Relaxed point defects in Ge8Te7Se (R3m)

Each is one defect in a periodic cell, named by the atoms that it adds and removes. Nearby atoms may have rearranged, and its site needn't be the most stable one. Unless it was free, the lattice is the bulk crystal's, which may come from another functional.

One interstitial Si atom (Ge32Se4SiTe28, charge +2), loosely relaxed in r2SCAN+rVV10:
65
Lattice="-8.2838 -4.7827 7.2076 0 9.5653 7.2076 -8.2838 4.7827 -7.2076" pbc="T T T"
Te -8.299 7.07 -5.181
Te -10.362 3.493 -5.129
Te -6.18 3.485 -5.117
Ge -4.142 2.584 -3.45
Te -14.538 1.099 -1.601
Te -10.325 1.101 -1.591
Te -12.429 4.677 -1.587
Te -6.215 1.115 -1.51
Te -2.075 1.118 -1.507
Te -8.225 4.758 -1.484
Te -10.361 8.251 -1.476
Te -8.275 11.809 -1.49
Te -4.139 4.704 -1.349
Te -6.177 8.263 -1.169
Ge -8.278 0.123 0.023
Ge -10.326 3.734 0.013
Ge -8.371 7.107 0.076
Ge -6.291 3.721 0.159
Ge -4.137 7.419 0.579
Se -12.44 2.032 1.422
Te -8.277 2.285 2.021
Te -10.4 -1.297 2.087
Te -6.213 -1.298 2.075
Te -14.482 5.806 2.096
Te -10.376 5.816 2.095
Te -12.43 9.439 2.103
Te -6.26 5.824 2.167
Te -2.028 5.823 2.171
Se -4.141 2.294 2.298
Se -8.264 9.549 2.31
Te -4.144 9.571 2.28
Ge -14.263 1.29 3.091
Ge -10.601 1.292 3.072
Ge -4.14 -2.248 3.637
Ge -4.137 4.692 3.61
Ge -12.422 4.879 3.622
Ge -8.318 11.946 3.576
Ge -6.076 1.354 3.662
Ge -2.196 1.356 3.66
Ge -16.521 4.856 3.715
Ge -8.327 4.866 3.717
Ge -10.226 8.574 3.653
Ge -6.358 8.588 3.732
Si -12.419 2.348 4.567
Te -12.433 6.905 5.56
Te -8.355 -0.03 5.72
Te -6.213 3.461 5.721
Te -8.299 7.026 5.71
Te -4.148 7.057 5.758
Te -10.391 3.482 6.038
Ge -12.429 9.612 7.062
Ge -8.286 -4.664 7.227
Ge -6.239 -1.046 7.212
Ge -10.399 6.079 7.247
Ge -4.14 9.549 7.173
Ge -8.186 2.312 7.272
Ge -4.141 2.552 7.312
Ge -14.455 6.072 7.257
Ge -6.19 6.094 7.332
Ge -2.093 6.1 7.329
Ge -10.276 -1.062 7.371
Se -8.314 4.768 9.52
Ge -8.249 7.159 10.776
Ge -10.208 3.805 10.949
Ge -6.339 3.792 10.852

One interstitial Si atom (Ge32Se4SiTe28), relaxed in r2SCAN+rVV10:
65
Lattice="-8.2838 -4.7827 7.2076 0 9.5653 7.2076 -8.2838 4.7827 -7.2076" pbc="T T T"
Ge -8.283 4.911 -7.07
Te -8.281 7.01 -5.121
Te -10.347 8.227 -1.594
Te -6.212 8.225 -1.597
Te -10.341 1.079 -1.506
Te -6.234 1.078 -1.503
Te -12.43 4.654 -1.484
Te -8.285 4.671 -1.473
Te -4.138 4.653 -1.483
Te -8.283 11.797 -1.524
Te -14.413 1.046 -1.373
Te -2.162 1.043 -1.369
Ge -8.272 7.15 -0.083
Ge -8.283 0.098 0.045
Ge -10.338 3.707 0.103
Ge -6.223 3.704 0.097
Ge -14.479 3.761 0.183
Ge -2.08 3.758 0.184
Te -14.522 5.92 2.036
Te -10.356 5.881 2.047
Te -6.204 5.883 2.049
Te -2.037 5.923 2.04
Te -10.356 -1.363 2.063
Te -6.218 -1.36 2.06
Te -8.284 2.239 2.087
Te -12.485 9.457 2.109
Te -4.087 9.455 2.108
Te -10.376 12.964 2.071
Te -6.198 12.96 2.066
Se -12.416 2.314 2.257
Se -4.149 2.318 2.265
Se -8.287 9.456 2.294
Ge -12.428 4.803 3.544
Ge -4.123 4.799 3.55
Ge -8.281 11.838 3.538
Ge -12.42 -2.345 3.632
Ge -4.147 -2.342 3.633
Ge -8.28 -2.186 3.576
Ge -14.362 1.356 3.635
Ge -10.462 1.368 3.626
Ge -6.098 1.369 3.632
Ge -2.192 1.362 3.639
Ge -8.276 4.925 3.604
Ge -10.265 8.549 3.681
Ge -6.304 8.547 3.673
Ge -14.488 8.608 3.91
Ge -2.092 8.598 3.917
Te -10.395 3.478 5.564
Te -6.17 3.479 5.569
Te -8.288 7.057 5.586
Te -8.283 -0.23 5.696
Te -12.483 7.103 5.669
Te -4.093 7.108 5.674
Ge -8.282 2.461 7.082
Ge -12.426 2.522 7.203
Ge -4.125 2.524 7.204
Ge -10.366 6.076 7.239
Ge -6.208 6.064 7.241
Ge -12.339 9.498 7.236
Ge -4.229 9.494 7.244
Ge -14.441 6.082 7.285
Ge -2.122 6.088 7.285
Se -8.291 4.741 8.303
Si -8.294 4.926 10.539
Ge -8.274 0.185 10.858

One interstitial Si atom (Ge32Se4SiTe28, charge -2), loosely relaxed in r2SCAN+rVV10:
65
Lattice="-8.2838 -4.7827 7.2076 0 9.5653 7.2076 -8.2838 4.7827 -7.2076" pbc="T T T"
Ge -8.277 4.912 -7.063
Te -10.364 3.456 -5.105
Te -6.205 3.455 -5.105
Te -8.284 7.125 -5.063
Te -10.344 8.277 -1.553
Te -6.226 8.277 -1.552
Te -10.342 1.068 -1.5
Te -6.227 1.073 -1.495
Te -12.424 4.658 -1.494
Te -8.286 4.69 -1.457
Te -4.144 4.665 -1.481
Te -14.462 1.104 -1.372
Te -2.107 1.108 -1.365
Te -8.286 11.889 -1.427
Ge -8.278 7.212 -0.042
Ge -8.281 0.122 0.087
Ge -10.34 3.72 0.112
Ge -6.223 3.724 0.112
Te -8.285 2.215 2.045
Te -10.374 5.881 2.045
Te -6.197 5.886 2.051
Te -14.558 6 2.07
Te -2.012 6.003 2.081
Te -12.494 9.449 2.097
Te -4.071 9.454 2.116
Se -12.467 2.322 2.252
Se -4.105 2.326 2.255
Se -8.285 9.468 2.298
Ge -12.457 4.82 3.549
Ge -12.387 -2.357 3.607
Ge -4.173 -2.367 3.597
Ge -10.471 1.324 3.594
Ge -6.092 1.322 3.599
Ge -14.384 1.397 3.649
Ge -2.177 1.402 3.645
Ge -4.1 4.824 3.556
Ge -8.281 4.939 3.613
Ge -8.278 11.88 3.568
Ge -10.262 8.558 3.684
Ge -6.298 8.565 3.683
Ge -8.276 -2.456 3.759
Ge -14.504 8.52 3.877
Ge -2.052 8.52 3.9
Te -10.406 3.419 5.511
Te -6.169 3.414 5.511
Te -8.289 7.061 5.518
Te -8.289 -0.195 5.712
Te -12.491 7.115 5.689
Te -4.083 7.122 5.686
Ge -8.284 2.327 7.071
Ge -12.412 2.512 7.175
Ge -4.148 2.503 7.165
Ge -10.359 6.083 7.247
Ge -6.208 6.073 7.246
Ge -12.362 9.508 7.245
Ge -10.304 -1.041 7.323
Ge -6.259 -1.039 7.31
Ge -14.429 6.122 7.327
Ge -2.134 6.127 7.322
Ge -4.198 9.514 7.253
Se -8.287 4.731 8.151
Te -10.29 8.105 9.283
Te -6.279 8.098 9.276
Si -8.282 4.766 10.376
Ge -8.278 0.206 10.846

One interstitial Si atom (Ge32Se4SiTe28, charge -1, atomic moments summing to 0.6 μB), loosely relaxed in r2SCAN+rVV10:
65
Lattice="-8.2838 -4.7827 7.2076 0 9.5653 7.2076 -8.2838 4.7827 -7.2076" pbc="T T T"
Ge -8.276 4.909 -7.079
Te -10.368 3.433 -5.117
Te -6.201 3.432 -5.115
Te -8.284 7.069 -5.082
Te -10.347 8.256 -1.567
Te -6.223 8.257 -1.564
Te -10.342 1.073 -1.505
Te -6.227 1.076 -1.501
Te -12.429 4.653 -1.482
Te -8.286 4.683 -1.46
Te -4.141 4.658 -1.474
Te -8.292 11.847 -1.467
Te -14.447 1.085 -1.387
Te -2.123 1.089 -1.378
Ge -8.278 7.191 -0.048
Ge -8.281 0.104 0.063
Ge -10.338 3.715 0.115
Ge -6.225 3.721 0.115
Te -8.285 2.224 2.059
Te -10.367 5.875 2.05
Te -6.202 5.88 2.054
Te -14.543 5.966 2.062
Te -2.028 5.969 2.068
Te -12.485 9.457 2.105
Te -4.083 9.458 2.118
Se -12.447 2.316 2.257
Se -4.125 2.315 2.258
Se -8.286 9.465 2.296
Ge -12.446 4.811 3.549
Ge -4.16 -2.355 3.605
Ge -12.396 -2.348 3.614
Ge -10.468 1.342 3.609
Ge -6.096 1.337 3.613
Ge -2.185 1.382 3.648
Ge -4.114 4.81 3.554
Ge -8.28 4.93 3.608
Ge -8.278 11.874 3.56
Ge -8.274 -2.326 3.66
Ge -14.377 1.381 3.653
Ge -10.254 8.553 3.687
Ge -6.304 8.56 3.686
Ge -14.481 8.574 3.889
Ge -2.07 8.571 3.915
Te -10.408 3.438 5.534
Te -6.169 3.431 5.533
Te -8.288 7.053 5.544
Te -8.287 -0.209 5.719
Te -12.485 7.104 5.683
Te -4.091 7.108 5.676
Ge -8.287 2.368 7.06
Ge -12.423 2.513 7.193
Ge -4.14 2.504 7.183
Ge -10.356 6.074 7.241
Ge -6.208 6.063 7.243
Ge -12.355 9.505 7.235
Ge -4.204 9.507 7.24
Ge -14.437 6.114 7.312
Ge -2.132 6.114 7.304
Ge -10.332 -1.012 7.369
Ge -6.232 -1.012 7.36
Se -8.284 4.715 8.201
Te -10.322 8.144 9.262
Te -6.245 8.142 9.257
Si -8.279 4.839 10.43
Ge -8.28 0.19 10.845

One interstitial Si atom (Ge32Se4SiTe28, charge +1, atomic moments summing to 0.6 μB), loosely relaxed in r2SCAN+rVV10:
65
Lattice="-8.2838 -4.7827 7.2076 0 9.5653 7.2076 -8.2838 4.7827 -7.2076" pbc="T T T"
Ge -8.274 4.905 -7.077
Te -10.363 3.413 -5.133
Te -6.197 3.41 -5.123
Te -8.282 7.035 -5.101
Te -10.361 8.236 -1.568
Te -6.21 8.23 -1.568
Te -10.354 1.08 -1.521
Te -6.226 1.073 -1.514
Te -4.137 4.648 -1.481
Te -12.435 4.652 -1.481
Te -8.287 4.671 -1.484
Te -8.274 11.808 -1.465
Te -14.435 1.079 -1.394
Te -2.122 1.063 -1.394
Ge -8.28 7.152 -0.074
Ge -12.364 -0.018 0.033
Ge -8.288 0.075 0.016
Ge -10.333 3.708 0.1
Ge -6.233 3.708 0.094
Ge -14.489 3.779 0.172
Ge -2.076 3.77 0.177
Te -10.359 5.874 2.047
Te -6.212 5.873 2.049
Te -8.287 2.247 2.09
Te -14.535 5.937 2.072
Te -2.037 5.922 2.07
Te -12.474 9.469 2.096
Te -4.085 9.456 2.124
Se -12.419 2.317 2.261
Se -4.15 2.317 2.258
Se -8.276 9.46 2.265
Ge -12.435 4.79 3.531
Ge -4.128 4.784 3.536
Ge -12.415 -2.353 3.626
Ge -4.142 -2.327 3.621
Ge -8.265 -2.185 3.592
Ge -10.456 1.372 3.639
Ge -6.107 1.367 3.638
Ge -2.183 1.376 3.648
Ge -8.282 4.904 3.589
Ge -8.275 11.867 3.561
Ge -14.378 1.372 3.651
Ge -6.308 8.546 3.654
Ge -10.233 8.552 3.658
Ge -14.398 8.606 3.87
Ge -2.15 8.56 3.909
Te -10.395 3.457 5.569
Te -6.18 3.459 5.581
Te -8.301 7.061 5.587
Te -8.287 -0.247 5.703
Te -12.508 7.102 5.668
Te -4.084 7.093 5.681
Ge -8.285 2.412 7.053
Ge -12.43 2.485 7.195
Ge -4.131 2.486 7.194
Ge -10.37 6.11 7.221
Ge -6.21 6.086 7.241
Ge -4.202 9.527 7.228
Ge -14.472 6.095 7.316
Ge -2.093 6.102 7.297
Se -8.31 4.766 8.313
Te -6.216 8.205 9.246
Te -10.336 8.176 9.26
Si -8.288 4.864 10.558
Ge -8.279 0.145 10.864

One interstitial Si atom (Ge32Se4SiTe28, charge +2), relaxed in HSE06:
65
Lattice="-8.2838 -4.7827 7.2076 0 9.5653 7.2076 -8.2838 4.7827 -7.2076" pbc="T T T"
Te -8.289 7.059 -5.201
Te -10.365 3.484 -5.143
Te -6.174 3.483 -5.123
Ge -8.24 9.65 -3.483
Ge -4.141 2.597 -3.447
Te -14.539 1.098 -1.595
Te -10.326 1.101 -1.588
Te -12.429 4.67 -1.588
Te -6.217 1.109 -1.523
Te -2.073 1.112 -1.518
Te -8.226 4.752 -1.456
Te -10.362 8.239 -1.492
Te -8.271 11.802 -1.505
Te -4.141 4.718 -1.371
Te -6.157 8.26 -1.181
Ge -8.274 0.137 0.021
Ge -10.33 3.746 0.049
Ge -8.359 7.09 0.051
Ge -10.376 10.897 0.134
Ge -6.275 3.741 0.168
Ge -4.138 7.415 0.576
Se -12.441 2.007 1.443
Te -8.285 2.274 2.001
Te -10.408 -1.3 2.076
Te -6.212 -1.309 2.058
Te -14.479 5.815 2.098
Te -10.377 5.825 2.099
Te -12.43 9.441 2.099
Te -6.268 5.809 2.15
Te -2.022 5.808 2.156
Se -4.141 2.301 2.317
Se -8.262 9.573 2.321
Te -4.142 9.587 2.273
Ge -14.276 1.27 3.095
Ge -10.589 1.274 3.074
Ge -4.14 -2.243 3.638
Ge -4.139 4.639 3.58
Ge -12.423 4.906 3.636
Ge -8.315 11.914 3.558
Ge -6.083 1.367 3.692
Ge -2.185 1.369 3.684
Ge -8.322 4.876 3.73
Ge -10.228 8.597 3.673
Ge -6.348 8.609 3.747
Si -12.419 2.368 4.58
Te -12.433 6.898 5.543
Te -6.214 3.451 5.708
Te -8.302 7.017 5.696
Te -8.351 -0.033 5.75
Te -4.147 7.061 5.769
Te -10.409 3.478 6.024
Ge -4.14 9.517 7.15
Ge -12.429 9.593 7.058
Ge -8.291 -4.654 7.223
Ge -6.234 -1.036 7.245
Ge -14.451 6.06 7.243
Ge -10.403 6.065 7.231
Ge -8.199 2.3 7.251
Ge -4.141 2.565 7.32
Ge -6.189 6.111 7.348
Ge -10.292 -1.039 7.383
Se -8.316 4.791 9.531
Ge -8.254 7.13 10.76
Ge -6.338 3.813 10.872
Ge -10.218 3.829 10.966

One interstitial Si atom (Ge32Se4SiTe28), loosely relaxed in HSE06:
65
Lattice="-8.2838 -4.7827 7.2076 0 9.5653 7.2076 -8.2838 4.7827 -7.2076" pbc="T T T"
Ge -8.279 4.91 -7.065
Te -8.28 7.008 -5.134
Ge -12.425 2.434 -3.57
Ge -4.14 2.431 -3.57
Te -10.36 8.219 -1.609
Te -6.203 8.216 -1.612
Te -10.343 1.073 -1.507
Te -6.231 1.072 -1.505
Te -12.434 4.665 -1.484
Te -8.285 4.671 -1.456
Te -4.13 4.662 -1.484
Te -8.283 11.816 -1.55
Te -14.42 1.031 -1.386
Te -2.149 1.031 -1.383
Ge -8.275 7.128 -0.115
Ge -8.283 0.112 0.047
Ge -10.342 3.728 0.121
Ge -6.218 3.726 0.113
Ge -14.484 3.745 0.172
Ge -2.076 3.741 0.177
Te -14.525 5.888 2.012
Te -10.351 5.882 2.032
Te -6.216 5.885 2.032
Te -2.041 5.89 2.014
Te -6.198 12.948 2.047
Te -10.363 -1.345 2.067
Te -6.213 -1.345 2.065
Te -8.283 2.25 2.094
Te -12.49 9.467 2.112
Te -4.08 9.464 2.113
Te -10.376 12.951 2.05
Se -12.419 2.34 2.27
Se -4.149 2.343 2.274
Se -8.288 9.462 2.32
Ge -12.43 4.753 3.499
Ge -4.127 4.752 3.5
Ge -8.28 11.792 3.513
Ge -8.286 -2.154 3.56
Ge -2.187 1.374 3.647
Ge -8.278 4.944 3.606
Ge -14.368 1.369 3.651
Ge -10.459 1.396 3.65
Ge -6.101 1.395 3.66
Ge -10.275 8.563 3.704
Ge -6.29 8.565 3.693
Ge -14.477 8.602 3.933
Ge -2.096 8.596 3.944
Te -10.395 3.482 5.582
Te -6.172 3.485 5.586
Te -8.287 7.073 5.59
Te -8.284 -0.267 5.659
Te -12.475 7.098 5.689
Te -4.097 7.1 5.689
Ge -8.281 2.481 7.093
Ge -12.428 2.52 7.201
Ge -4.127 2.522 7.202
Ge -12.352 9.457 7.201
Ge -4.213 9.453 7.208
Ge -14.449 6.102 7.286
Ge -10.351 6.084 7.267
Ge -6.219 6.076 7.273
Ge -2.112 6.105 7.282
Se -8.288 4.759 8.329
Si -8.289 4.928 10.579
Ge -8.276 0.188 10.862

One interstitial Si atom (Ge32Se4SiTe28, charge -1, atomic moments summing to 0.6 μB), relaxed in HSE06:
65
Lattice="-8.2838 -4.7827 7.2076 0 9.5653 7.2076 -8.2838 4.7827 -7.2076" pbc="T T T"
Ge -8.277 4.906 -7.092
Te -10.374 3.416 -5.139
Te -6.197 3.416 -5.137
Te -8.284 7.058 -5.106
Te -10.359 8.245 -1.59
Te -6.212 8.248 -1.588
Te -10.339 1.074 -1.504
Te -6.231 1.078 -1.501
Te -12.43 4.667 -1.475
Te -4.138 4.671 -1.472
Te -8.287 11.84 -1.498
Te -14.448 1.069 -1.401
Te -2.118 1.074 -1.396
Te -8.286 4.687 -1.434
Ge -8.28 7.157 -0.092
Ge -8.281 0.125 0.08
Ge -10.342 3.739 0.137
Ge -6.218 3.743 0.132
Te -14.536 5.938 2.041
Te -10.361 5.879 2.041
Te -6.21 5.886 2.042
Te -2.038 5.943 2.048
Te -8.285 2.234 2.061
Te -12.488 9.466 2.117
Te -4.08 9.467 2.125
Se -12.443 2.344 2.274
Se -4.128 2.343 2.274
Se -8.285 9.483 2.332
Ge -12.441 4.759 3.509
Ge -4.122 4.762 3.513
Ge -8.28 11.829 3.533
Ge -12.4 -2.359 3.612
Ge -4.159 -2.364 3.605
Ge -8.277 -2.31 3.637
Ge -10.466 1.361 3.631
Ge -6.095 1.357 3.635
Ge -8.28 4.954 3.624
Ge -14.379 1.388 3.665
Ge -2.181 1.388 3.657
Ge -10.267 8.57 3.718
Ge -6.29 8.574 3.712
Ge -14.477 8.572 3.915
Ge -2.078 8.568 3.937
Te -10.398 3.443 5.542
Te -6.178 3.437 5.541
Te -8.288 7.057 5.558
Te -8.288 -0.196 5.713
Te -12.484 7.105 5.7
Te -4.092 7.11 5.694
Ge -8.285 2.379 7.073
Ge -12.42 2.51 7.183
Ge -4.142 2.501 7.176
Ge -12.365 9.465 7.204
Ge -4.192 9.471 7.208
Ge -14.443 6.126 7.314
Ge -10.347 6.078 7.266
Ge -6.216 6.069 7.269
Ge -2.121 6.127 7.303
Ge -10.331 -1.009 7.37
Ge -6.234 -1.009 7.361
Se -8.284 4.723 8.213
Te -10.326 8.149 9.26
Te -6.241 8.146 9.254
Si -8.28 4.841 10.442
Ge -8.281 0.194 10.841

One interstitial Si atom (Ge32Se4SiTe28, charge -2), relaxed in HSE06:
65
Lattice="-8.2838 -4.7827 7.2076 0 9.5653 7.2076 -8.2838 4.7827 -7.2076" pbc="T T T"
Ge -8.278 4.908 -7.082
Te -10.374 3.445 -5.118
Te -6.197 3.444 -5.118
Te -8.284 7.131 -5.067
Te -10.355 8.271 -1.572
Te -6.214 8.273 -1.571
Te -10.34 1.07 -1.499
Te -6.231 1.076 -1.494
Te -12.426 4.67 -1.49
Te -4.141 4.679 -1.479
Te -14.471 1.1 -1.386
Te -2.099 1.107 -1.379
Te -8.286 4.701 -1.429
Te -8.286 11.897 -1.436
Ge -8.277 7.182 -0.083
Ge -8.281 0.136 0.102
Ge -10.346 3.74 0.133
Ge -6.216 3.746 0.13
Te -8.284 2.223 2.046
Te -10.368 5.884 2.037
Te -6.203 5.892 2.043
Te -14.549 5.988 2.064
Te -2.026 5.99 2.074
Te -12.499 9.454 2.106
Te -4.068 9.458 2.124
Se -12.463 2.351 2.271
Se -4.108 2.353 2.273
Se -8.285 9.49 2.33
Ge -12.451 4.769 3.516
Ge -4.108 4.774 3.523
Ge -8.28 11.841 3.545
Ge -12.382 -2.371 3.597
Ge -4.18 -2.381 3.588
Ge -10.471 1.339 3.609
Ge -6.089 1.337 3.616
Ge -8.281 4.96 3.631
Ge -8.275 -2.471 3.739
Ge -14.386 1.408 3.666
Ge -2.175 1.41 3.66
Ge -10.272 8.576 3.715
Ge -6.286 8.581 3.712
Ge -14.505 8.513 3.886
Ge -2.053 8.513 3.911
Te -10.393 3.412 5.511
Te -6.183 3.406 5.513
Te -8.288 7.067 5.533
Te -8.288 -0.172 5.715
Te -12.495 7.121 5.704
Te -4.077 7.129 5.701
Ge -8.285 2.332 7.091
Ge -12.406 2.51 7.164
Ge -4.154 2.499 7.156
Ge -12.374 9.47 7.215
Ge -4.185 9.479 7.222
Ge -10.308 -1.038 7.33
Ge -6.254 -1.04 7.316
Ge -14.434 6.138 7.333
Ge -10.351 6.085 7.27
Ge -6.212 6.075 7.27
Ge -2.129 6.14 7.327
Se -8.286 4.73 8.13
Te -10.289 8.101 9.273
Te -6.28 8.094 9.265
Si -8.282 4.755 10.35
Ge -8.28 0.215 10.837

One interstitial Si atom (Ge32Se4SiTe28, charge +1, atomic moments summing to 0.6 μB), relaxed in HSE06:
65
Lattice="-8.2838 -4.7827 7.2076 0 9.5653 7.2076 -8.2838 4.7827 -7.2076" pbc="T T T"
Ge -8.277 4.907 -7.077
Te -8.282 7.025 -5.117
Te -10.367 8.223 -1.592
Te -6.204 8.219 -1.592
Te -10.346 1.079 -1.524
Te -6.232 1.077 -1.521
Te -12.429 4.659 -1.479
Te -8.289 4.665 -1.458
Te -4.138 4.656 -1.476
Te -8.278 11.809 -1.496
Te -2.123 1.045 -1.411
Te -14.436 1.061 -1.411
Ge -8.28 7.119 -0.104
Ge -8.287 0.097 0.027
Ge -10.335 3.728 0.123
Ge -6.229 3.728 0.113
Ge -6.203 10.885 0.108
Ge -14.479 3.763 0.169
Ge -2.087 3.751 0.181
Te -6.21 -1.346 2.047
Te -14.526 5.901 2.048
Te -10.359 5.873 2.035
Te -6.217 5.876 2.037
Te -2.048 5.889 2.046
Te -10.367 12.966 2.041
Te -8.286 2.253 2.098
Te -12.472 9.475 2.103
Te -4.082 9.457 2.135
Te -6.194 12.961 2.052
Se -12.427 2.338 2.268
Se -4.147 2.34 2.269
Se -8.276 9.478 2.302
Ge -12.432 4.745 3.497
Ge -4.133 4.74 3.5
Ge -8.277 11.824 3.521
Ge -12.421 -2.364 3.62
Ge -4.131 -2.335 3.618
Ge -8.261 -2.164 3.572
Ge -8.284 4.917 3.588
Ge -14.379 1.376 3.664
Ge -10.463 1.404 3.661
Ge -6.1 1.399 3.665
Ge -2.181 1.379 3.657
Ge -10.241 8.567 3.686
Ge -6.293 8.564 3.679
Ge -2.161 8.541 3.94
Ge -14.38 8.59 3.887
Te -10.385 3.472 5.587
Te -6.192 3.476 5.595
Te -8.298 7.069 5.61
Te -8.288 -0.253 5.68
Te -12.516 7.117 5.683
Te -4.084 7.107 5.696
Ge -8.284 2.439 7.064
Ge -12.431 2.472 7.18
Ge -4.132 2.478 7.18
Ge -10.363 6.13 7.249
Ge -12.373 9.515 7.208
Ge -4.196 9.499 7.197
Ge -6.209 6.101 7.268
Ge -2.081 6.109 7.292
Se -8.314 4.791 8.347
Te -10.339 8.193 9.267
Si -8.288 4.866 10.589
Ge -8.279 0.156 10.86
